Relaxed point defects in Ag3Sn (Pmmn)

Each is one defect in a periodic cell, named by the atoms that it adds and removes. Nearby atoms may have rearranged, and its site needn't be the most stable one. Unless it was free, the lattice is the bulk crystal's, which may come from another functional.

One interstitial Ga atom (Ag48GaSn16), relaxed in r2SCAN with the lattice free:
65
Lattice="-9.5621 -6.0979 -0.0376 -19.1241 0.0001 -0.0753 9.5227 12.1958 -10.5734" pbc="T T T"
Sn -3.644 10.669 -9.771
Ag -8.421 7.544 -9.711
Ag -13.188 7.632 -9.724
Ag -3.626 7.609 -9.686
Ag 1.141 7.696 -9.673
Sn -8.406 10.669 -9.694
Sn 1.146 10.669 -9.719
Sn 5.924 10.669 -9.607
Ag -15.6 6.199 -9.016
Ag -6.038 9.042 -8.979
Ag -10.825 9.134 -8.883
Ag -10.787 6.059 -8.795
Ag -6.038 6.064 -8.78
Ag -1.263 6.107 -8.846
Ag -1.225 9.182 -8.758
Ag 3.524 9.177 -8.743
Ag -13.201 2.987 -7.278
Ag -13.201 6.156 -7.278
Ag -18.064 2.911 -7.239
Ag 1.06 6.232 -7.163
Ag -3.631 3.049 -7.073
Ag -8.441 3.11 -7.056
Ag -8.441 6.032 -7.056
Ag -3.631 6.094 -7.073
Ag -15.882 4.571 -6.756
Sn -20.375 1.511 -6.258
Sn -15.559 1.537 -6.276
Ag -1.227 4.571 -6.302
Sn -10.813 1.534 -6.221
Sn -5.996 1.508 -6.238
Ag -10.892 4.571 -6.157
Ag -6.032 4.571 -6.204
Sn -13.808 4.571 -5.027
Ag -8.222 1.418 -4.468
Ag -17.784 1.627 -4.506
Sn 1.242 4.571 -4.478
Ag -3.593 1.48 -4.359
Ag -13.155 1.565 -4.397
Sn -8.455 4.571 -4.354
Sn -3.649 4.571 -4.442
Ag -10.776 -0.145 -3.614
Ag -15.542 -0.001 -3.557
Ag -1.214 3.19 -3.577
Ag -20.075 0.479 -3.507
Ag -10.513 2.567 -3.469
Ag -5.98 3.046 -3.519
Ag -5.957 0.022 -3.374
Ag -15.519 3.023 -3.412
Ga -21.517 -1.526 -3.324
Ag -13.139 -3.031 -1.867
Ag -8.404 -3.029 -1.859
Ag -13.139 -0.022 -1.867
Ag -8.404 -0.024 -1.859
Ag -17.886 -3.045 -1.782
Ag -17.886 -0.008 -1.782
Ag -22.722 -3.171 -1.708
Ag -3.598 0.118 -1.633
Sn -25.13 -4.576 -0.969
Ag -15.523 -1.526 -0.996
Sn -20.303 -4.668 -0.864
Sn -15.568 -4.575 -0.932
Ag -20.305 -1.526 -0.939
Ag -10.771 -1.526 -0.945
Ag -5.973 -1.526 -0.872
Sn -10.741 -4.483 -0.826
